Relaxed structures from a DFT study of gaseous HfCl4(OH2); name: aquatetrachlorohafnium

They can include metastable forms and fragments. An ion may have rearranged or come apart. Learned potentials proposed many of the starting structures.

The neutral form of HfCl4(OH2) (4 Cl, 2 H, 1 Hf and 1 O atoms, singlet), relaxed in ωB97X-D3(BJ):
8
pbc="F F F"
Hf 0.408 0.388 0.624
Cl 0.295 2.003 -1.097
Cl -1.515 -0.534 1.645
Cl 1.052 1.797 2.361
Cl 2.24 -1.04 0.493
O -0.515 -0.868 -1.137
H -1.322 -1.351 -0.922
H -0.642 -0.395 -1.967

The cation of HfCl4(OH2) (4 Cl, 2 H, 1 Hf and 1 O atoms, charge +1, doublet), relaxed in ωB97X-D3(BJ):
8
pbc="F F F"
Hf -0.026 0.528 0.486
Cl -0.195 2.252 -1.009
Cl -1.955 0.199 1.646
Cl 1.534 1.407 2.139
Cl 1.883 -0.918 1.042
O -0.333 -0.921 -1.153
H -0.167 -1.874 -1.156
H -0.741 -0.671 -1.996

The anion of HfCl4(OH2) (4 Cl, 2 H, 1 Hf and 1 O atoms, charge -1, doublet), relaxed in ωB97X-D3(BJ):
8
pbc="F F F"
Hf 0.448 0.376 0.652
Cl 0.056 1.708 -1.424
Cl -1.955 0.158 1.246
Cl 1.043 1.154 2.851
Cl 2.625 -0.516 0.096
O -0.423 -1.158 -1.019
H -1.318 -1.201 -0.65
H -0.474 -0.521 -1.753

The neutral form of HfCl3(OH2) (3 Cl, 2 H, 1 Hf and 1 O atoms, doublet), relaxed in ωB97X-D3(BJ):
7
pbc="F F F"
Hf -0.643 0.644 -0.304
Cl -0.325 -0.74 -2.214
Cl -1.575 2.639 -1.069
Cl -1.092 0.512 2.029
O 1.111 -0.685 0.405
H 1.398 -1.401 -0.174
H 1.126 -0.968 1.327

The cation of HfCl3(OH2) (3 Cl, 2 H, 1 Hf and 1 O atoms, charge +1, singlet), relaxed in ωB97X-D3(BJ):
7
pbc="F F F"
Hf -0.754 0.326 -0.209
Cl -1.282 -0.969 -2.009
Cl -0.413 2.524 -0.696
Cl -2.112 0.033 1.596
O 1.184 -0.489 0.349
H 1.636 -1.204 -0.128
H 1.74 -0.221 1.098

The anion of HfCl3(OH2) (3 Cl, 2 H, 1 Hf and 1 O atoms, charge -1, singlet), relaxed in ωB97X-D3(BJ):
7
pbc="F F F"
Hf -0.451 0.7 -0.284
Cl 0.398 -0.25 -2.362
Cl -2.12 2.233 -1.051
Cl -0.509 1.005 2.133
O 1.07 -0.899 0.467
H 0.959 -1.598 -0.195
H 0.653 -1.191 1.292
